Relaxed surfaces of Pa3AsC2 (P63/mmc)

Miller indices refer to the conventional cell with roughly a = 3.7 Å, c = 19.0 Å. A slab's termination, or an adsorbate's site, needn't be the most stable one. Unless it was free, the lattice is the bulk crystal's, which may come from another functional.

A (10-14) slab (8 As, 16 C and 24 Pa atoms), relaxed in r2SCAN with the first 22 atoms held:
48
Lattice="3.7118 0 0 0 23.0218 0 0 0 25.3646" pbc="T T F"
Pa 1.856 1.45 10.702
Pa 0 19.319 11.107
Pa 0 4.33 11.349
As 1.856 10.085 11.349
Pa 0 15.84 11.349
C 1.856 17.694 11.305
As 1.856 21.596 11.349
C 1.856 13.987 11.393
Pa 0 12.362 11.591
Pa 1.856 7.209 11.996
C 0 1.878 12.282
C 1.856 4.986 13.083
Pa 0 22.676 13.368
Pa 1.856 17.523 13.774
Pa 1.856 2.534 14.016
As 0 8.29 14.016
Pa 1.856 14.045 14.016
C 0 15.898 13.972
As 0 19.801 14.016
C 0 12.192 14.059
Pa 1.856 10.567 14.257
Pa 0 5.414 14.663
Pa 0 3.186 8.221
C 1.856 8.257 8.397
As 0 0.321 8.471
Pa 1.856 21.041 8.542
As 0 12.115 8.641
C 0 19.558 8.667
Pa 1.856 6.064 8.826
Pa 1.856 17.621 8.84
Pa 1.856 14.261 8.923
C 0 15.895 8.865
Pa 0 9.192 9.176
C 1.856 3.678 9.629
C 0 6.81 10.359
C 1.856 0.054 15.006
C 0 3.186 15.735
Pa 1.856 20.694 16.188
Pa 0 15.624 16.441
Pa 0 0.799 16.539
Pa 0 12.265 16.525
C 1.856 13.991 16.499
C 1.856 10.327 16.697
As 1.856 17.771 16.723
Pa 0 8.844 16.823
As 1.856 6.543 16.893
C 0 21.629 16.967
Pa 1.856 3.678 17.144

A (10-12) slab (8 As, 16 C and 24 Pa atoms), relaxed in r2SCAN with the first 18 atoms held:
48
Lattice="3.7118 0 0 0 20.1496 0 0 0 27.7361" pbc="T T F"
C 0 18.848 11.812
Pa 1.856 9.946 12.207
Pa 0 6.998 12.345
Pa 1.856 17.073 12.345
Pa 1.856 4.05 12.483
C 0 15.297 12.878
Pa 1.856 13.783 13.498
C 1.856 8.09 13.843
As 1.856 1.448 13.868
C 0 4.881 13.893
As 0 11.523 13.868
Pa 0 19.337 14.238
C 1.856 17.823 14.858
Pa 0 8.921 15.253
Pa 1.856 5.972 15.391
Pa 0 16.047 15.391
Pa 0 3.024 15.529
C 1.856 14.272 15.924
As 1.856 3.377 7.768
Pa 0 1.2 8.264
C 1.856 9.884 8.404
C 1.856 19.946 8.85
Pa 0 10.867 9.061
Pa 0 4.963 9.416
Pa 1.856 7.878 9.436
Pa 0 18.134 9.471
C 1.856 16.45 9.907
Pa 0 14.944 10.453
As 1.856 12.628 10.57
C 0 9.099 10.693
As 0 2.485 10.796
C 1.856 5.828 10.831
Pa 1.856 0.247 11.259
Pa 0 12.723 16.477
C 0 7.142 16.905
As 1.856 10.485 16.94
C 1.856 3.871 17.043
As 0 0.342 17.166
Pa 1.856 18.175 17.283
C 0 16.67 17.829
Pa 0 5.092 18.301
Pa 1.856 8.007 18.32
Pa 1.856 14.986 18.265
Pa 1.856 2.104 18.675
C 0 13.174 18.886
C 0 3.087 19.332
Pa 1.856 11.771 19.473
As 0 9.593 19.968

A (10-10) slab (8 As, 16 C and 24 Pa atoms), relaxed in r2SCAN:
48
Lattice="3.7118 0 0 0 19.0965 0 0 0 28.3579" pbc="T T F"
As 0 4.708 7.778
Pa 0 9.462 8.218
Pa 1.856 6.687 8.895
C 1.856 10.771 8.938
Pa 1.856 2.856 8.968
C 1.856 17.682 9.401
Pa 0 16.532 9.691
Pa 0 12.077 9.878
C 0 7.88 10.033
C 0 1.912 10.066
As 1.856 14.335 10.457
Pa 1.856 0.177 11.026
As 1.856 4.789 11.024
Pa 1.856 9.409 11.133
C 0 17.624 11.839
C 0 10.968 12.073
Pa 0 2.874 12.247
Pa 0 6.732 12.21
Pa 1.856 12.32 12.934
Pa 1.856 16.366 12.923
C 1.856 1.601 13.257
C 1.856 7.971 13.292
As 0 14.368 13.907
Pa 0 0.011 14.137
Pa 0 9.56 14.221
As 0 4.82 14.451
C 1.856 11.149 15.101
C 1.856 17.519 15.066
Pa 1.856 2.772 15.424
Pa 1.856 6.818 15.435
Pa 0 12.423 16.111
Pa 0 16.28 16.148
C 0 1.42 16.285
C 0 8.076 16.519
Pa 1.856 18.957 17.225
Pa 1.856 9.725 17.332
As 1.856 14.337 17.334
As 1.856 4.787 17.901
C 0 11.46 18.292
C 0 17.428 18.325
Pa 0 2.529 18.48
Pa 0 6.984 18.667
C 1.856 8.134 18.957
C 1.856 1.222 19.42
Pa 1.856 12.404 19.389
Pa 1.856 16.235 19.463
Pa 0 19.01 20.14
As 0 14.256 20.58

A (10-16) slab (10 As, 20 C and 30 Pa atoms), relaxed in r2SCAN:
60
Lattice="3.7118 0 0 0 27.1414 0 0 0 26.8084" pbc="T T F"
As 0 10.249 7.67
Pa 0 7.326 7.857
Pa 1.856 12.354 8.476
C 0 5.309 8.631
C 0 13.937 8.781
Pa 1.856 15.631 9.134
Pa 0 1.791 9.232
C 0 17.545 9.357
Pa 1.856 19.044 9.362
As 0 21.335 9.608
Pa 1.856 4.802 9.934
As 1.856 7.812 9.922
C 0 26.76 9.858
Pa 0 24.468 9.956
Pa 0 10.009 10.62
C 1.856 2.321 10.689
C 1.856 11.632 10.806
Pa 0 13.416 11.255
Pa 1.856 27.003 11.449
C 1.856 15.216 11.548
C 1.856 24.478 11.463
Pa 0 16.87 11.728
Pa 1.856 22.013 11.902
As 0 5.478 12.131
As 1.856 19.093 12.173
Pa 0 2.571 12.476
Pa 1.856 7.682 12.865
C 0 9.327 13.004
C 0 0.209 13.269
Pa 1.856 11.152 13.404
Pa 0 24.723 13.404
C 0 22.094 13.539
C 0 12.976 13.805
Pa 1.856 14.622 13.943
Pa 0 19.733 14.332
As 1.856 3.211 14.635
As 0 16.826 14.677
Pa 1.856 0.291 14.906
Pa 0 5.434 15.08
C 1.856 7.087 15.26
C 1.856 24.967 15.346
Pa 1.856 22.442 15.359
Pa 0 8.888 15.554
C 1.856 10.672 16.003
C 1.856 19.983 16.119
Pa 0 12.295 16.188
As 1.856 14.491 16.887
Pa 1.856 17.502 16.874
Pa 0 24.977 16.852
C 0 22.685 16.951
As 0 0.969 17.2
Pa 1.856 3.26 17.446
C 0 4.759 17.452
Pa 0 20.513 17.576
Pa 1.856 6.673 17.674
C 0 8.367 18.027
C 0 16.995 18.178
Pa 1.856 9.95 18.333
Pa 0 14.977 18.952
As 0 12.055 19.138

A (10-13) slab (8 As, 16 C and 24 Pa atoms), relaxed in r2SCAN with the first 19 atoms held:
48
Lattice="3.7118 0 0 1.8559 21.3933 0 0 0 27.4912" pbc="T T F"
C 1.856 9.39 11.54
C 3.712 16.662 11.611
Pa 1.856 15.074 12.01
As 3.712 12.785 12.054
Pa 3.712 4.136 12.488
Pa 1.856 7.074 12.771
Pa 3.712 10.012 13.055
As 3.712 1.364 13.489
Pa 3.712 20.467 13.533
C 1.856 18.88 13.932
C 1.856 4.758 14.002
Pa 3.712 17.046 14.206
C 3.712 7.941 14.41
C 1.856 15.213 14.481
As 1.856 11.336 14.923
Pa 3.712 13.625 14.879
Pa 1.856 2.687 15.358
Pa 3.712 5.625 15.641
Pa 1.856 8.563 15.924
As 3.712 4.147 7.735
Pa 1.856 1.921 7.92
C 3.712 0.449 8.297
Pa 3.712 19.954 8.684
C 1.856 18.25 8.919
As 1.856 14.467 9.121
Pa 3.712 16.643 9.145
C 3.712 10.598 9.391
Pa 1.856 5.506 9.584
Pa 1.856 11.637 10.021
Pa 3.712 8.47 10.069
As 1.856 2.838 10.602
Pa 3.712 0.551 10.743
C 3.712 6.155 11.082
C 3.712 20.305 11.091
Pa 1.856 18.503 11.411
Pa 1.856 18.887 16.383
As 3.712 21.191 16.605
C 3.712 17.326 16.71
Pa 1.856 15.596 16.924
C 3.712 3.289 16.973
C 1.856 6.511 17.245
C 3.712 13.71 17.329
Pa 1.856 12.256 17.639
As 3.712 9.988 17.999
Pa 3.712 1.323 18.35
Pa 1.856 4.331 18.396
Pa 3.712 7.195 18.601
C 1.856 2.202 19.149

A (10-11) slab (8 As, 16 C and 24 Pa atoms), relaxed in r2SCAN with the first 21 atoms held:
48
Lattice="3.7118 0 0 1.8559 19.3651 0 0 0 29.7645" pbc="T T F"
Pa 3.712 5.992 12.312
C 1.856 0.602 12.492
As 1.856 13.59 12.505
C 3.712 10.196 13.02
Pa 1.856 18.298 13.297
C 1.856 7.035 13.575
As 3.712 3.641 14.09
C 3.712 16.628 14.103
Pa 1.856 11.238 14.282
Pa 1.856 1.467 14.81
Pa 3.712 8.349 14.882
Pa 1.856 15.23 14.954
Pa 1.856 5.459 15.482
C 3.712 0.069 15.662
As 3.712 13.057 15.675
C 1.856 9.663 16.19
Pa 3.712 17.764 16.467
C 3.712 6.501 16.744
As 1.856 3.107 17.26
C 1.856 16.095 17.273
Pa 3.712 10.705 17.452
As 3.712 4.554 7.709
Pa 1.856 2.482 8.606
Pa 1.856 6.324 9.091
C 3.712 1.184 9.398
C 3.712 7.182 10.257
Pa 3.712 18.865 10.301
C 1.856 10.677 10.543
As 1.856 4.175 10.896
C 1.856 17.267 11.006
Pa 3.712 11.726 11.114
Pa 3.712 2.034 11.702
Pa 1.856 8.771 11.725
Pa 3.712 15.862 11.786
Pa 3.712 0.84 17.982
Pa 1.856 7.887 17.984
Pa 3.712 14.646 18.058
Pa 3.712 5.033 18.648
C 3.712 18.795 18.757
As 1.856 12.497 18.889
C 3.712 9.209 19.393
Pa 1.856 17.184 19.463
C 1.856 6.13 19.863
C 3.712 15.491 20.359
Pa 1.856 10.251 20.679
Pa 3.712 7.288 20.828
Pa 1.856 14.188 21.163
As 3.712 12.122 22.007

A (10-15) slab (10 As, 20 C and 30 Pa atoms), relaxed in r2SCAN with the first 24 atoms held:
60
Lattice="3.7118 0 0 1.8559 24.9599 0 0 0 27.6725" pbc="T T F"
Pa 1.856 23.986 11.593
As 1.856 4.748 12.208
C 1.856 21.448 12.259
Pa 1.856 1.82 12.544
Pa 3.712 6.987 12.692
C 1.856 8.623 12.669
Pa 3.712 10.471 12.823
C 1.856 12.318 12.977
Pa 3.712 13.955 12.954
Pa 1.856 19.122 13.102
As 1.856 16.193 13.438
C 3.712 24.453 13.387
Pa 3.712 21.916 14.053
As 3.712 2.678 14.668
C 3.712 19.378 14.718
Pa 1.856 24.71 15.004
C 3.712 6.553 15.128
Pa 1.856 4.917 15.151
Pa 1.856 8.401 15.282
C 3.712 10.248 15.437
Pa 1.856 11.885 15.414
Pa 3.712 17.052 15.561
C 1.856 22.383 15.847
As 3.712 14.123 15.897
Pa 3.712 11.265 7.939
C 1.856 12.765 7.889
Pa 3.712 14.532 8.102
C 1.856 16.464 8.138
Pa 3.712 17.958 8.115
As 1.856 20.26 8.254
Pa 1.856 23.148 8.361
C 1.856 3.211 9.081
Pa 1.856 0.992 9.256
As 3.712 6.986 9.692
C 3.712 23.502 9.823
Pa 3.712 4.074 9.948
Pa 1.856 9.08 10.208
C 3.712 10.721 10.242
Pa 1.856 12.541 10.453
C 3.712 14.379 10.537
Pa 1.856 16.026 10.565
Pa 3.712 21.138 10.579
C 3.712 1.571 10.878
As 3.712 18.265 10.939
Pa 1.856 19.885 16.438
As 1.856 0.716 17.193
C 1.856 17.264 17.193
Pa 3.712 2.92 17.528
C 1.856 4.425 17.542
Pa 3.712 22.728 17.539
Pa 3.712 6.367 17.59
C 1.856 8.075 17.747
Pa 3.712 9.717 17.858
Pa 1.856 14.766 18.146
C 3.712 20.36 18.216
As 1.856 11.817 18.378
Pa 3.712 17.852 18.769
C 3.712 15.635 18.996
Pa 1.856 20.447 19.717
As 1.856 23.088 19.748

A (20-23) slab (14 As, 28 C and 42 Pa atoms), relaxed in r2SCAN with the first 37 atoms held:
84
Lattice="3.7118 0 0 1.8559 39.3916 0 0 0 28.7458" pbc="T T F"
Pa 1.856 8.471 12.035
C 1.856 0.155 12.146
C 1.856 26.569 12.185
Pa 3.712 5.542 12.401
As 3.712 23.144 12.425
Pa 3.712 15.324 12.661
Pa 1.856 37.818 12.815
Pa 1.856 20.92 12.968
As 1.856 13.1 13.204
Pa 1.856 30.702 13.228
C 3.712 9.675 13.445
C 3.712 36.089 13.483
Pa 3.712 27.773 13.594
C 1.856 6.479 13.743
C 3.712 19.457 13.704
As 3.712 3.055 13.983
Pa 1.856 24.844 13.959
Pa 1.856 34.627 14.219
Pa 1.856 17.728 14.373
Pa 1.856 0.83 14.527
Pa 1.856 10.613 14.786
As 3.712 32.402 14.762
C 3.712 15.999 15.041
C 1.856 28.977 15.003
Pa 3.712 7.684 15.152
C 3.712 25.782 15.301
C 1.856 38.76 15.263
Pa 1.856 4.755 15.518
As 1.856 22.357 15.542
Pa 1.856 14.537 15.777
Pa 3.712 37.031 15.931
Pa 3.712 20.133 16.085
As 3.712 12.313 16.321
Pa 3.712 29.915 16.345
C 1.856 8.888 16.561
C 1.856 35.302 16.6
Pa 1.856 26.986 16.71
As 3.712 4.523 7.745
Pa 1.856 2.395 8.416
C 3.712 1.039 9.113
Pa 1.856 6.276 9.224
Pa 3.712 9.253 9.276
As 1.856 23.786 9.334
C 1.856 30.349 9.451
Pa 3.712 38.666 9.868
Pa 3.712 21.652 9.979
Pa 3.712 31.38 10.036
C 1.856 10.35 10.309
C 1.856 37.02 10.429
C 3.712 7.217 10.577
C 1.856 20.253 10.629
Pa 1.856 28.412 10.605
As 1.856 3.882 10.824
Pa 3.712 25.496 10.859
Pa 3.712 35.556 11.092
Pa 3.712 18.503 11.433
As 1.856 33.256 11.392
Pa 3.712 1.67 11.476
Pa 3.712 11.317 11.653
C 3.712 29.724 11.791
C 1.856 16.831 12.035
C 1.856 18.621 16.713
C 3.712 5.711 16.964
Pa 3.712 24.036 17.098
Pa 3.712 16.955 17.311
Pa 3.712 33.797 17.273
As 1.856 2.204 17.351
Pa 1.856 39.296 17.653
C 1.856 25.02 17.762
Pa 3.712 9.942 17.887
As 1.856 31.593 17.906
Pa 1.856 7.027 18.136
C 1.856 15.195 18.118
C 3.712 28.516 18.266
C 3.712 37.834 18.314
Pa 3.712 4.072 18.724
Pa 3.712 13.802 18.77
Pa 1.856 36.19 18.88
C 1.856 5.102 19.311
As 1.856 11.661 19.403
Pa 1.856 29.277 19.507
C 3.712 34.432 19.641
Pa 1.856 33.075 20.325
As 3.712 30.927 21.032

A (0001) slab (4 As, 8 C and 12 Pa atoms), relaxed in r2SCAN:
24
Lattice="3.7118 0 0 0 6.4289 0 0 0 34.5965" pbc="T T F"
As 0 6.375 7.996
Pa 1.856 1.105 9.754
Pa 0 4.258 9.792
C 1.856 5.385 10.94
C 0 2.133 11.031
Pa 0 0.002 12.518
Pa 1.856 3.219 12.525
C 1.856 1.071 14.02
C 0 4.295 14.044
Pa 0 2.15 15.271
Pa 1.856 5.361 15.275
As 0 0.006 17.298
As 1.856 3.22 17.298
Pa 0 2.147 19.322
Pa 1.856 5.364 19.326
C 1.856 1.08 20.552
C 0 4.285 20.577
Pa 0 0.005 22.072
Pa 1.856 3.217 22.078
C 1.856 5.348 23.566
C 0 2.171 23.656
Pa 1.856 1.044 24.804
Pa 0 4.319 24.842
As 1.856 3.161 26.601

A (21-32) slab (18 As, 36 C and 54 Pa atoms), relaxed in r2SCAN:
108
Lattice="9.8204 0 0 -2.8058 19.2505 0 0 0 26.367" pbc="T T F"
As 6.653 4.487 7.714
Pa 8.602 2.408 8.108
C 2.432 10.846 8.357
Pa 4.356 11.899 8.408
C 0.603 1.143 8.638
Pa 8.496 6.659 8.598
Pa 6.449 9.269 8.729
As 6.04 14.329 8.669
Pa -0.037 19.031 8.659
As 2.972 4.393 8.892
Pa 3.956 16.358 8.94
C 1.861 17.538 8.931
Pa 5.071 2.451 9.242
C -1.413 10.591 9.319
Pa 0.609 11.718 9.302
C 0.557 7.53 9.405
C 7.214 1.331 9.497
Pa 5.044 6.28 9.604
Pa 2.769 8.972 9.617
As 2.686 13.859 9.682
Pa 6.394 18.81 9.822
C -1.219 17.524 9.879
Pa 0.655 15.994 10.045
As 9.154 4.301 10.115
C 4.81 10.422 10.148
C 7.035 7.485 10.302
Pa 1.527 2.358 10.443
C 3.551 0.976 10.563
Pa 6.936 11.852 10.58
Pa 2.834 18.742 10.843
Pa 1.508 6.1 10.893
Pa -0.708 8.936 10.929
C 4.917 17.098 10.93
Pa 7.024 15.812 11.041
As -0.706 13.671 11.147
C 1.389 10.405 11.176
As 5.64 4.159 11.424
C 3.592 7.337 11.373
Pa 7.783 2.142 11.706
C 0.045 0.833 11.847
Pa 3.451 11.637 11.818
Pa 5.601 8.826 11.995
Pa 7.785 6.009 12.142
C 1.338 16.955 12.118
Pa -0.686 18.544 12.086
Pa 3.448 15.652 12.307
As 5.539 13.627 12.38
C 7.659 10.404 12.534
C 0.066 7.154 12.695
Pa 4.285 1.945 12.811
As 2.173 3.954 12.783
Pa -0.037 11.48 13.046
C 6.378 0.685 13.101
Pa 2.104 8.705 13.184
Pa 5.612 18.33 13.184
Pa 4.246 5.93 13.321
C -2.17 16.725 13.266
As 2.035 13.456 13.584
Pa -0.076 15.466 13.556
C 4.142 10.256 13.672
C 6.37 7.006 13.833
As 8.49 3.783 13.987
Pa 0.761 1.758 14.06
C 2.871 0.455 14.249
Pa 6.244 11.401 14.225
Pa 2.089 18.117 14.281
Pa 8.428 8.584 14.372
Pa 0.758 5.773 14.549
C 4.164 16.577 14.52
Pa 6.246 15.268 14.661
As -1.432 13.251 14.943
C 0.617 10.073 14.994
As 4.915 3.739 15.22
C 2.819 7.005 15.191
Pa 7.005 1.598 15.326
C 9.112 0.312 15.437
Pa 4.917 8.474 15.438
Pa 2.7 11.31 15.474
Pa -1.431 17.919 15.524
Pa 7.093 5.558 15.787
C 0.658 16.435 15.804
Pa 2.682 15.052 15.924
C 6.995 9.926 16.065
C -0.601 6.988 16.219
Pa 3.554 1.416 16.322
As 4.875 13.109 16.252
Pa 4.829 17.851 16.545
C 2.622 19.137 16.488
As 1.523 3.552 16.685
Pa 1.44 8.438 16.75
Pa -0.835 11.13 16.763
C 6.816 16.079 16.87
C 5.622 6.819 17.048
C 3.652 9.88 16.962
Pa 3.599 5.693 17.065
Pa -0.862 14.959 17.125
Pa 0.252 1.052 17.427
C -0.458 19.123 17.436
As 1.237 13.018 17.475
Pa 7.58 8.141 17.638
As 7.989 3.081 17.698
C 3.606 16.267 17.729
Pa 1.439 17.63 17.708
Pa 5.533 10.752 17.769
Pa -0.147 5.512 17.959
C 1.777 6.564 18.01
Pa 5.427 15.002 18.259
As 7.377 12.923 18.653

A (20-23) slab (14 As, 28 C and 42 Pa atoms), relaxed in r2SCAN with the first 35 atoms held:
84
Lattice="3.7118 0 0 1.8559 39.3916 0 0 0 28.2649" pbc="T T F"
Pa 1.856 0.83 11.949
Pa 1.856 10.613 12.208
As 3.712 32.402 12.185
C 1.856 28.977 12.425
C 3.712 15.999 12.463
Pa 3.712 7.684 12.574
C 3.712 25.782 12.723
C 1.856 38.76 12.685
Pa 1.856 4.755 12.94
As 1.856 22.357 12.964
Pa 1.856 14.537 13.199
Pa 3.712 37.031 13.353
Pa 3.712 20.133 13.507
As 3.712 12.313 13.743
Pa 3.712 29.915 13.767
C 1.856 8.888 13.983
C 1.856 35.302 14.022
Pa 1.856 26.986 14.132
C 1.856 18.671 14.243
C 3.712 5.693 14.282
As 1.856 2.268 14.522
Pa 3.712 24.057 14.498
Pa 3.712 33.84 14.758
Pa 3.712 16.942 14.912
Pa 3.712 0.043 15.065
Pa 3.712 9.826 15.325
As 1.856 31.615 15.301
C 3.712 28.191 15.542
C 1.856 15.213 15.58
Pa 1.856 6.897 15.691
C 1.856 24.995 15.84
C 3.712 37.973 15.801
Pa 3.712 3.968 16.056
As 3.712 21.57 16.08
Pa 3.712 13.75 16.316
As 1.856 3.703 8.292
C 1.856 10.225 8.405
Pa 3.712 1.561 8.928
Pa 3.712 11.25 8.993
C 1.856 0.193 9.597
Pa 1.856 8.311 9.602
Pa 3.712 5.412 9.813
As 3.712 23.156 9.802
C 1.856 16.558 9.998
Pa 3.712 15.384 10.093
C 3.712 29.607 10.054
As 1.856 13.099 10.4
Pa 1.856 21.037 10.429
Pa 1.856 37.821 10.402
Pa 1.856 30.64 10.647
C 3.712 9.634 10.759
C 3.712 36.179 10.979
C 1.856 6.396 11.162
C 3.712 19.793 11.16
Pa 3.712 27.649 11.165
As 3.712 3.046 11.37
Pa 1.856 24.75 11.42
Pa 1.856 34.721 11.642
Pa 1.856 17.825 11.86
Pa 1.856 36.213 16.37
Pa 1.856 19.262 16.608
As 1.856 11.533 16.897
Pa 1.856 29.216 16.859
C 3.712 8.185 17.113
Pa 3.712 26.327 17.1
C 3.712 34.455 17.117
C 3.712 17.785 17.25
C 1.856 4.931 17.501
Pa 1.856 23.336 17.616
As 3.712 1.425 17.889
Pa 1.856 16.14 17.864
Pa 1.856 32.99 17.884
C 3.712 24.37 18.209
Pa 3.712 38.511 18.151
As 3.712 30.817 18.413
Pa 1.856 9.166 18.455
Pa 3.712 6.245 18.658
C 3.712 14.39 18.666
C 1.856 37.025 18.82
Pa 3.712 35.584 19.223
Pa 1.856 3.288 19.261
Pa 1.856 13.018 19.338
C 3.712 4.322 19.839
As 3.712 10.877 19.976

A (10-15) slab (10 As, 20 C and 30 Pa atoms), relaxed in r2SCAN with the first 23 atoms held:
60
Lattice="3.7118 0 0 1.8559 24.9599 0 0 0 27.6654" pbc="T T F"
C 1.856 6.838 12.105
As 3.712 15.098 12.054
Pa 3.712 12.169 12.39
Pa 1.856 17.336 12.537
C 3.712 18.973 12.514
Pa 1.856 20.82 12.669
C 3.712 22.667 12.823
Pa 1.856 24.304 12.8
Pa 1.856 4.511 12.947
C 3.712 9.843 13.233
As 1.856 1.583 13.284
Pa 3.712 7.305 13.898
As 1.856 13.028 14.513
C 3.712 4.768 14.564
Pa 1.856 10.099 14.849
Pa 3.712 15.266 14.997
C 1.856 16.903 14.974
Pa 3.712 18.75 15.128
C 1.856 20.598 15.282
Pa 3.712 22.234 15.259
Pa 3.712 2.441 15.407
C 1.856 7.773 15.692
As 1.856 24.473 15.743
Pa 3.712 0.111 8.009
C 1.856 1.732 7.962
Pa 3.712 3.324 8.033
As 1.856 5.614 8.125
Pa 1.856 8.511 8.242
C 3.712 13.532 8.951
Pa 3.712 11.305 9.137
As 1.856 17.346 9.569
C 3.712 8.856 9.705
Pa 1.856 14.402 9.805
Pa 3.712 19.451 10.061
C 1.856 21.011 10.227
Pa 3.712 22.802 10.266
C 1.856 24.551 10.31
Pa 3.712 6.489 10.432
Pa 1.856 1.358 10.459
C 1.856 11.897 10.743
As 3.712 3.602 10.829
Pa 1.856 9.318 11.495
Pa 1.856 5.273 16.297
C 1.856 2.672 17.041
As 3.712 11.037 17.011
Pa 3.712 8.086 17.327
C 3.712 14.952 17.368
Pa 1.856 13.313 17.542
Pa 1.856 16.774 17.46
C 3.712 18.48 17.591
Pa 1.856 20.096 17.71
Pa 1.856 0.18 17.989
C 3.712 5.747 18.091
As 3.712 22.195 18.223
Pa 3.712 3.263 18.641
C 3.712 1.041 18.847
C 1.856 12.167 19.526
Pa 1.856 5.903 19.578
As 1.856 8.743 19.652
Pa 3.712 10.999 19.826
